Relaxed point defects in BaMn2O3 (Immm)

Each is one defect in a periodic cell, named by the atoms that it adds and removes. Nearby atoms may have rearranged, and its site needn't be the most stable one. Unless it was free, the lattice is the bulk crystal's, which may come from another functional.

One O vacancy (Ba12Mn24O35), relaxed in r2SCAN:
71
Lattice="-8.8194 -2.1386 -5.4306 -17.6387 -4.2772 0 -7.1073 8.7707 0" pbc="T T T"
O -24.699 -4.285 -5.399
Ba -22.947 -2.076 -5.43
Ba -26.483 -2.041 -5.43
Ba -12.369 2.239 -5.43
Ba -15.906 2.274 -5.43
O -14.154 4.484 -5.399
Mn -21.197 -4.274 -3.407
Mn -10.573 0.025 -3.406
Mn -7.105 0.033 -3.37
Mn -24.723 0.134 -3.399
Mn -21.193 0.111 -3.4
Mn -17.659 0.087 -3.4
Mn -14.13 0.064 -3.399
Mn -14.109 4.442 -3.37
Mn -10.641 4.45 -3.406
Mn -24.753 4.49 -3.42
Mn -21.208 4.479 -3.42
Mn -17.656 4.472 -3.407
O -21.187 -2.071 -3.209
O -17.65 -2.1 -3.195
O -14.118 -2.117 -3.198
O -10.512 -2.132 -3.156
O -24.716 -2.044 -3.207
O -14.137 2.243 -3.207
O -10.607 2.238 -3.213
O -28.341 2.33 -3.155
O -24.735 2.315 -3.199
O -21.203 2.298 -3.195
O -17.665 2.269 -3.209
O -19.418 -4.274 -2.266
O -12.351 0.051 -2.256
O -5.314 0.052 -2.259
O -15.9 4.423 -2.259
O -8.863 4.425 -2.256
O -22.98 4.484 -2.262
O -19.435 4.472 -2.266
O -22.958 0.134 -2.226
O -19.426 0.099 -2.243
O -15.894 0.064 -2.226
O -8.82 0.074 -2.237
O -12.394 4.401 -2.237
Mn -19.426 -2.084 -2.053
Mn -12.327 -2.117 -2.063
Mn -26.525 2.315 -2.063
Mn -19.427 2.282 -2.053
Mn -12.57 6.591 -2.069
Mn -15.751 6.655 -2.069
Mn -22.946 -2.061 -2.046
Mn -15.885 -2.108 -2.033
Mn -12.361 2.22 -2.046
Mn -22.968 2.306 -2.033
Mn -15.907 2.259 -2.046
Mn -8.853 2.255 -2.046
Ba -17.665 -4.283 -0.064
Ba -21.188 4.481 -0.064
O -19.419 -2.095 -0.013
O -12.351 -2.127 -0.017
O -8.845 -2.139 -0.03
Ba -10.59 0.04 -0.016
Ba -7.065 0.046 -0.001
Ba -3.549 0 -0.034
O -12.375 2.238 -0.007
O -8.839 2.237 -0.007
O -5.307 2.209 -0.007
O -19.434 2.293 -0.013
O -15.907 2.267 -0.008
Ba -14.149 4.429 -0.001
Ba -10.625 4.435 -0.016
Ba -17.664 4.475 -0.034
O -12.368 6.614 -0.03
O -8.863 6.602 -0.017
